Relaxed structures from a DFT study of S on As's site at the As core of the perfect 60° dislocation in GaAs (F-43m)

They can include metastable forms and reference structures, such as a clean host or a free molecule. Learned potentials proposed many of the starting structures, and made any amorphous part.

The defect in the dipole's cell (As287Ga288S, charge +1), relaxed in r2SCAN:
576
Lattice="18.9511 -19.7375 -0.8986 22.6495 19.7375 0.508 0 0 16.0337" pbc="T T T"
As 24.822 -0.436 -0.229
As 23.013 -3.715 0.013
Ga 18.334 -2.883 0
Ga 25.318 -2.873 0.015
Ga 23.18 -6.179 0.142
As 16.093 -3.75 0.088
As 20.658 -16.87 0.197
Ga 23.053 -16.075 0.174
As 23.204 -13.597 0.219
Ga 25.56 -12.776 0.249
As 25.61 -10.284 0.23
Ga 20.93 -9.464 0.223
As 20.874 -7.002 0.165
As 27.955 -6.919 0.209
Ga 16.266 -6.194 0.227
As 30.332 -3.432 0.189
Ga 16.125 -16.032 0.266
As 16.277 -13.579 0.326
Ga 18.582 -12.744 0.265
As 18.624 -10.288 0.268
Ga 27.952 -9.436 0.276
Ga 30.297 -5.987 0.274
Ga 14.068 -9.478 0.388
As 14.008 -7.054 0.397
As 11.783 -10.284 0.511
Ga 11.647 -3.036 0.46
Ga 32.87 -2.733 0.494
As 11.172 -0.664 0.473
Ga 9.464 -6.366 0.623
As 7.149 -7.037 0.714
As 9.455 -3.979 0.74
As 40.427 -0.438 0.655
As 33.5 -0.313 0.737
Ga 35.909 0.451 0.692
As 36.463 2.873 0.836
Ga 5.157 -2.869 0.879
As 5.714 -0.453 1.026
Ga 1.2 0.438 1.038
Ga 32.139 3.973 1.007
Ga 34.445 7.047 0.96
Ga 8.126 0.376 1.113
As 29.905 3.111 1.142
As 32.132 6.362 1.059
As 8.847 2.761 1.162
Ga 27.563 7.073 1.238
Ga 29.808 10.287 1.158
Ga 11.39 3.474 1.284
As 11.327 6.017 1.258
Ga 13.666 6.935 1.331
As 13.661 9.453 1.278
As 27.521 9.494 1.255
Ga 16.006 10.277 1.349
Ga 22.973 10.278 1.349
Ga 25.323 13.581 1.337
Ga 25.448 3.74 1.412
As 18.414 6.154 1.411
As 25.316 6.186 1.352
Ga 20.719 6.983 1.404
As 20.67 9.444 1.376
As 23.021 12.735 1.377
As 16.059 12.764 1.354
Ga 18.418 13.559 1.396
As 25.491 16.034 1.415
As 16.268 2.839 1.472
As 23.214 2.857 1.505
Ga 18.569 3.689 1.496
As 18.609 16.024 1.457
Ga 20.979 16.864 1.466
As 14.454 -0.538 1.558
As 21.361 -0.446 1.749
Ga 16.685 0.389 1.674
Ga 23.618 0.417 1.731
As 28.273 -0.357 1.773
As 19.516 -3.724 2.027
Ga 21.792 -2.887 1.987
As 26.6 -3.659 2.064
Ga 14.931 -2.929 2.081
Ga 28.944 -2.77 2.122
Ga 30.268 0.905 2.066
Ga 19.547 -16.028 2.215
Ga 22.05 -12.761 2.231
As 22.098 -10.29 2.225
Ga 24.424 -9.463 2.225
As 17.417 -7.014 2.232
As 24.387 -6.986 2.162
Ga 19.699 -6.18 2.163
Ga 26.712 -6.139 2.188
As 17.208 -16.882 2.253
As 19.715 -13.571 2.259
Ga 15.183 -12.726 2.346
As 29.12 -10.314 2.297
Ga 17.484 -9.462 2.279
As 31.473 -6.883 2.308
As 15.198 -10.291 2.379
Ga 12.87 -6.273 2.426
As 12.754 -3.863 2.431
Ga 10.635 -9.518 2.538
Ga 33.849 -6.118 2.453
As 34.007 -3.633 2.504
As 10.607 -7.118 2.598
Ga 36.441 -2.858 2.567
As 36.969 -0.428 2.681
Ga 39.353 0.423 2.669
Ga 6.066 -6.213 2.752
Ga 8.45 -3.095 2.795
Ga 32.57 0.736 2.785
As 6.15 -3.781 2.855
Ga 35.465 3.795 2.861
As 35.541 6.217 2.943
As 2.268 -0.423 3.035
Ga 4.644 0.428 3.046
As 33.174 3.091 2.979
As 9.044 -0.73 3.106
As 5.214 2.85 3.099
Ga 30.995 7.12 3.084
As 30.96 9.523 3.14
Ga 7.654 3.63 3.151
Ga 28.762 3.904 3.163
As 7.765 6.115 3.165
As 28.719 6.311 3.224
Ga 10.144 6.897 3.24
As 12.68 2.709 3.321
As 24.112 9.453 3.345
Ga 12.489 10.324 3.261
Ga 26.391 10.301 3.276
As 26.419 12.738 3.324
Ga 13.145 0.234 3.439
As 26.6 2.912 3.421
Ga 15.001 3.642 3.43
As 14.886 6.127 3.358
As 21.887 6.158 3.412
Ga 17.214 6.969 3.4
Ga 24.164 7.004 3.36
As 17.181 9.446 3.362
Ga 19.509 10.264 3.379
As 19.566 12.73 3.396
Ga 21.893 13.562 3.391
Ga 24.419 16.883 3.435
As 19.773 2.856 3.524
Ga 22.046 3.702 3.494
As 22.086 16.02 3.455
As 17.902 -0.449 3.723
Ga 20.162 0.408 3.715
Ga 27.041 0.496 3.724
As 24.821 -0.437 3.779
As 23.012 -3.717 4.022
Ga 18.335 -2.885 4.012
Ga 25.316 -2.874 4.023
As 16.096 -3.753 4.104
As 20.65 -16.867 4.214
Ga 23.029 -16.039 4.212
As 23.197 -13.574 4.244
As 25.608 -10.28 4.242
Ga 20.934 -9.473 4.233
As 20.875 -7.008 4.174
As 27.955 -6.921 4.216
Ga 16.265 -6.195 4.238
Ga 23.179 -6.182 4.152
As 30.332 -3.433 4.197
Ga 16.131 -16.034 4.273
As 16.279 -13.579 4.336
Ga 25.557 -12.769 4.264
Ga 18.586 -12.746 4.274
As 18.624 -10.29 4.278
Ga 27.953 -9.44 4.282
Ga 30.296 -5.99 4.281
Ga 14.067 -9.48 4.401
As 14.009 -7.058 4.414
Ga 11.638 -3.013 4.446
As 11.134 -0.636 4.412
As 11.781 -10.282 4.521
Ga 32.869 -2.734 4.5
Ga 9.468 -6.372 4.631
As 7.156 -7.053 4.73
As 40.422 -0.438 4.664
As 33.502 -0.313 4.743
Ga 35.913 0.451 4.697
As 9.464 -3.989 4.753
As 36.467 2.873 4.843
Ga 5.153 -2.863 4.88
Ga 1.192 0.438 5.045
Ga 32.138 3.975 5.014
Ga 34.443 7.049 4.969
As 5.696 -0.448 5.067
Ga 8.117 0.335 5.074
As 8.827 2.741 5.149
As 29.904 3.112 5.15
As 32.13 6.365 5.066
Ga 27.563 7.072 5.246
Ga 29.811 10.277 5.17
Ga 11.364 3.459 5.278
As 11.321 6.006 5.262
Ga 13.658 6.929 5.337
As 13.658 9.448 5.285
As 27.521 9.492 5.263
Ga 25.322 13.581 5.344
Ga 25.449 3.74 5.42
As 18.411 6.152 5.417
As 25.316 6.185 5.36
Ga 20.716 6.981 5.411
As 20.668 9.442 5.383
Ga 16.003 10.274 5.357
Ga 22.972 10.277 5.357
As 23.02 12.734 5.385
As 16.059 12.762 5.361
Ga 18.418 13.558 5.402
As 25.49 16.033 5.422
As 16.261 2.836 5.474
As 23.215 2.856 5.512
Ga 18.564 3.687 5.501
As 18.61 16.023 5.462
Ga 20.982 16.864 5.467
As 14.445 -0.54 5.564
Ga 16.677 0.387 5.678
Ga 23.621 0.417 5.741
As 21.365 -0.446 5.759
As 28.272 -0.357 5.781
As 19.517 -3.724 6.037
Ga 21.793 -2.888 5.997
As 26.6 -3.66 6.072
Ga 14.925 -2.926 6.09
Ga 28.944 -2.77 6.129
Ga 30.268 0.905 6.071
Ga 19.546 -16.028 6.23
As 22.099 -10.292 6.244
Ga 24.424 -9.465 6.238
As 17.417 -7.013 6.244
As 24.387 -6.987 6.173
Ga 19.699 -6.18 6.17
Ga 26.712 -6.14 6.196
As 17.207 -16.883 6.266
As 19.715 -13.572 6.273
Ga 22.05 -12.762 6.259
As 29.119 -10.318 6.304
Ga 17.483 -9.46 6.288
As 31.472 -6.885 6.315
Ga 15.183 -12.726 6.355
As 15.198 -10.291 6.39
Ga 12.862 -6.258 6.432
As 12.738 -3.843 6.432
Ga 10.635 -9.517 6.549
Ga 33.849 -6.119 6.46
As 34.006 -3.634 6.51
As 10.605 -7.117 6.612
Ga 36.44 -2.859 6.571
As 36.966 -0.429 6.69
Ga 39.347 0.423 6.678
Ga 6.063 -6.218 6.757
Ga 8.444 -3.101 6.794
Ga 32.571 0.736 6.79
As 6.145 -3.787 6.854
Ga 35.465 3.794 6.867
As 2.254 -0.425 7.044
As 33.174 3.091 6.986
As 35.541 6.217 6.95
As 9.031 -0.735 7.086
Ga 4.627 0.424 7.078
As 5.212 2.844 7.114
Ga 7.656 3.616 7.144
Ga 30.996 7.118 7.096
Ga 28.762 3.903 7.172
As 7.765 6.106 7.173
As 28.719 6.31 7.233
Ga 10.143 6.893 7.244
As 30.961 9.52 7.154
As 12.68 2.714 7.318
Ga 12.488 10.323 7.267
Ga 26.39 10.299 7.282
As 26.417 12.734 7.331
Ga 13.132 0.243 7.436
As 26.6 2.912 7.43
Ga 15.002 3.645 7.434
As 14.886 6.128 7.364
As 21.887 6.157 7.419
Ga 17.215 6.97 7.406
Ga 24.164 7.003 7.367
As 17.18 9.446 7.369
As 24.11 9.452 7.353
Ga 19.508 10.263 7.386
As 19.563 12.729 7.403
Ga 21.89 13.56 7.397
Ga 24.41 16.881 7.437
As 19.774 2.855 7.528
Ga 22.047 3.701 7.5
As 22.079 16.018 7.461
As 17.901 -0.448 7.727
Ga 20.162 0.408 7.722
Ga 27.043 0.496 7.733
As 24.823 -0.437 7.789
As 23.014 -3.715 8.031
Ga 18.333 -2.883 8.019
Ga 25.319 -2.873 8.032
As 16.09 -3.745 8.115
As 20.653 -16.873 8.229
Ga 23.05 -16.078 8.245
Ga 20.93 -9.464 8.241
As 20.874 -7.002 8.183
As 27.955 -6.922 8.224
Ga 16.263 -6.189 8.248
Ga 23.18 -6.179 8.16
As 30.332 -3.433 8.204
Ga 16.125 -16.034 8.282
As 16.277 -13.58 8.344
As 23.204 -13.601 8.267
Ga 25.561 -12.785 8.277
Ga 18.582 -12.744 8.283
As 18.624 -10.289 8.286
As 25.61 -10.291 8.253
Ga 27.952 -9.44 8.288
Ga 30.296 -5.989 8.288
Ga 14.066 -9.472 8.41
As 14.004 -7.046 8.42
As 11.111 -0.621 8.396
As 11.783 -10.283 8.529
Ga 11.622 -2.995 8.451
Ga 32.87 -2.734 8.508
Ga 9.46 -6.365 8.642
As 7.148 -7.046 8.744
As 40.414 -0.439 8.675
Ga 35.91 0.45 8.705
As 9.449 -3.979 8.766
As 33.5 -0.313 8.751
Ga 5.141 -2.878 8.875
As 36.462 2.872 8.852
Ga 1.18 0.437 9.05
Ga 32.14 3.973 9.022
Ga 34.445 7.047 8.977
As 5.686 -0.467 9.091
Ga 8.109 0.319 9.059
As 8.842 2.721 9.139
As 32.132 6.362 9.076
As 29.905 3.111 9.158
Ga 29.809 10.281 9.181
Ga 11.372 3.466 9.276
As 11.326 6.011 9.27
Ga 13.665 6.933 9.345
Ga 27.563 7.071 9.255
As 13.66 9.451 9.292
As 27.52 9.491 9.271
Ga 25.316 13.576 9.349
Ga 25.448 3.739 9.428
As 18.415 6.155 9.423
As 25.315 6.184 9.368
Ga 20.719 6.981 9.418
As 20.668 9.442 9.39
Ga 16.005 10.276 9.365
Ga 22.971 10.275 9.364
As 23.015 12.731 9.391
As 16.058 12.763 9.369
Ga 18.416 13.557 9.41
As 25.478 16.028 9.425
As 16.27 2.842 9.477
As 23.214 2.857 9.52
Ga 18.571 3.69 9.506
As 18.605 16.022 9.469
Ga 20.974 16.862 9.472
As 14.439 -0.523 9.569
Ga 16.681 0.391 9.681
Ga 23.62 0.418 9.749
As 21.363 -0.445 9.768
As 28.273 -0.358 9.79
As 19.518 -3.722 10.044
Ga 21.794 -2.886 10.005
As 26.601 -3.659 10.08
Ga 14.925 -2.912 10.104
Ga 28.945 -2.77 10.138
Ga 30.268 0.905 10.081
Ga 19.538 -16.027 10.236
As 22.097 -10.283 10.247
Ga 24.425 -9.463 10.243
As 17.418 -7.013 10.249
As 24.389 -6.986 10.18
Ga 19.699 -6.178 10.179
Ga 26.714 -6.139 10.204
As 17.201 -16.883 10.273
As 19.712 -13.57 10.279
Ga 22.045 -12.75 10.257
As 29.121 -10.31 10.311
Ga 17.483 -9.46 10.295
As 31.473 -6.88 10.323
Ga 15.181 -12.726 10.362
As 15.198 -10.291 10.395
Ga 12.861 -6.248 10.441
As 12.733 -3.824 10.439
Ga 33.851 -6.115 10.468
As 34.007 -3.631 10.519
Ga 10.637 -9.518 10.556
As 10.607 -7.116 10.616
Ga 36.441 -2.858 10.582
As 36.963 -0.428 10.699
Ga 39.342 0.424 10.687
Ga 6.046 -6.22 10.773
Ga 8.401 -3.123 10.805
Ga 32.571 0.735 10.8
As 6.099 -3.783 10.876
Ga 35.464 3.794 10.876
As 33.173 3.09 10.995
As 35.54 6.216 10.959
As 8.836 -0.733 11.134
As 2.228 -0.435 11.055
Ga 4.6 0.359 11.106
Ga 7.698 3.585 11.14
Ga 30.996 7.117 11.103
As 5.24 2.781 11.161
Ga 28.763 3.903 11.18
As 7.777 6.087 11.188
As 28.719 6.311 11.242
As 30.962 9.52 11.161
As 12.702 2.778 11.341
Ga 10.154 6.904 11.251
Ga 12.493 10.33 11.275
Ga 26.387 10.291 11.29
As 26.405 12.726 11.338
As 26.6 2.912 11.438
Ga 15.035 3.667 11.44
As 14.9 6.147 11.374
As 21.885 6.156 11.428
Ga 17.227 6.978 11.413
Ga 24.163 7 11.376
As 24.107 9.448 11.361
As 17.185 9.453 11.378
Ga 19.512 10.265 11.394
As 19.562 12.73 11.411
Ga 21.888 13.557 11.404
Ga 24.391 16.871 11.436
Ga 13.227 0.349 11.468
As 19.772 2.857 11.538
Ga 22.046 3.7 11.509
As 22.065 16.016 11.467
As 17.897 -0.446 11.735
Ga 20.16 0.41 11.731
Ga 27.043 0.496 11.741
As 24.823 -0.436 11.797
As 23.014 -3.715 12.039
Ga 18.338 -2.88 12.027
Ga 25.319 -2.873 12.04
As 16.098 -3.75 12.115
As 11.124 -0.677 12.119
As 20.65 -16.868 12.231
Ga 23.035 -16.042 12.224
Ga 20.93 -9.463 12.249
As 20.875 -7.001 12.19
As 27.956 -6.92 12.233
Ga 23.181 -6.179 12.168
As 30.332 -3.433 12.214
Ga 16.124 -16.033 12.291
As 23.199 -13.577 12.259
Ga 25.562 -12.778 12.277
Ga 18.581 -12.744 12.29
As 18.624 -10.288 12.294
As 25.612 -10.286 12.257
Ga 27.954 -9.438 12.298
Ga 16.266 -6.194 12.254
Ga 30.297 -5.988 12.298
As 16.276 -13.579 12.352
Ga 14.067 -9.476 12.414
As 14.007 -7.05 12.421
As 11.783 -10.283 12.537
Ga 11.608 -3.06 12.486
Ga 32.87 -2.734 12.518
Ga 9.463 -6.383 12.648
As 7.149 -7.051 12.747
As 40.41 -0.436 12.685
Ga 35.909 0.45 12.716
As 9.432 -3.992 12.764
As 33.499 -0.313 12.761
Ga 5.047 -2.903 12.895
As 36.462 2.872 12.861
S 5.53 -0.603 13.039
Ga 32.139 3.973 13.031
Ga 34.444 7.047 12.985
Ga 1.174 0.44 13.065
As 32.132 6.362 13.084
Ga 9.255 0.513 13.213
As 9.024 2.914 13.175
As 29.904 3.111 13.167
Ga 29.809 10.276 13.188
Ga 11.477 3.607 13.323
As 11.376 6.101 13.285
Ga 27.563 7.071 13.264
As 13.678 9.484 13.303
As 27.519 9.491 13.28
Ga 25.448 3.74 13.437
As 18.413 6.154 13.434
As 25.315 6.185 13.377
Ga 13.703 6.982 13.359
Ga 20.718 6.979 13.428
As 20.665 9.439 13.4
Ga 16.02 10.294 13.375
Ga 22.967 10.269 13.374
As 23.004 12.723 13.402
As 16.065 12.776 13.379
Ga 18.423 13.564 13.42
Ga 25.304 13.552 13.36
As 25.418 16.001 13.438
As 16.267 2.844 13.494
As 23.214 2.857 13.529
Ga 18.571 3.689 13.519
As 18.61 16.027 13.481
Ga 20.98 16.865 13.487
As 14.425 -0.525 13.583
Ga 16.674 0.394 13.688
As 21.363 -0.445 13.775
As 28.273 -0.357 13.798
Ga 23.62 0.418 13.758
Ga 21.795 -2.886 14.013
As 19.518 -3.722 14.052
As 26.601 -3.659 14.089
Ga 14.929 -2.925 14.095
Ga 28.945 -2.77 14.147
Ga 30.268 0.905 14.091
Ga 19.539 -16.026 14.242
As 24.389 -6.985 14.187
Ga 19.7 -6.178 14.187
Ga 26.713 -6.138 14.213
As 17.202 -16.882 14.281
As 19.712 -13.569 14.286
Ga 22.045 -12.749 14.263
As 22.097 -10.283 14.254
As 29.122 -10.304 14.325
Ga 17.484 -9.461 14.303
Ga 24.425 -9.462 14.25
As 17.419 -7.014 14.257
As 31.474 -6.878 14.335
Ga 15.182 -12.726 14.371
As 15.198 -10.291 14.402
Ga 12.865 -6.265 14.444
Ga 33.852 -6.114 14.48
As 12.746 -3.843 14.456
As 34.008 -3.63 14.53
Ga 10.637 -9.519 14.564
As 10.607 -7.117 14.626
Ga 36.442 -2.857 14.593
As 36.964 -0.427 14.71
Ga 39.344 0.425 14.701
Ga 6.063 -6.19 14.766
Ga 8.449 -3.09 14.803
Ga 32.57 0.735 14.81
As 6.136 -3.742 14.86
Ga 35.464 3.794 14.886
Ga 4.638 0.367 15.024
As 33.173 3.09 15.004
As 35.54 6.216 14.968
As 2.256 -0.433 15.05
As 5.25 2.796 15.079
Ga 30.996 7.117 15.112
As 9.091 -0.739 15.228
Ga 7.703 3.61 15.175
Ga 28.762 3.904 15.189
As 7.777 6.105 15.184
As 30.962 9.52 15.169
As 28.719 6.311 15.25
Ga 10.155 6.912 15.271
Ga 12.494 10.332 15.288
Ga 26.394 10.303 15.301
As 26.42 12.741 15.349
As 12.698 2.729 15.354
As 26.6 2.912 15.447
As 14.897 6.136 15.386
As 21.887 6.158 15.438
Ga 17.222 6.974 15.427
Ga 24.165 7.005 15.385
As 17.184 9.45 15.388
As 24.113 9.455 15.37
Ga 19.511 10.265 15.406
As 19.564 12.73 15.422
Ga 21.89 13.558 15.419
Ga 13.142 0.244 15.484
As 19.773 2.857 15.549
Ga 15.017 3.649 15.463
Ga 22.046 3.702 15.519
As 22.07 16.017 15.485
Ga 24.398 16.873 15.47
As 17.893 -0.447 15.743
Ga 20.157 0.409 15.736
Ga 27.042 0.496 15.75
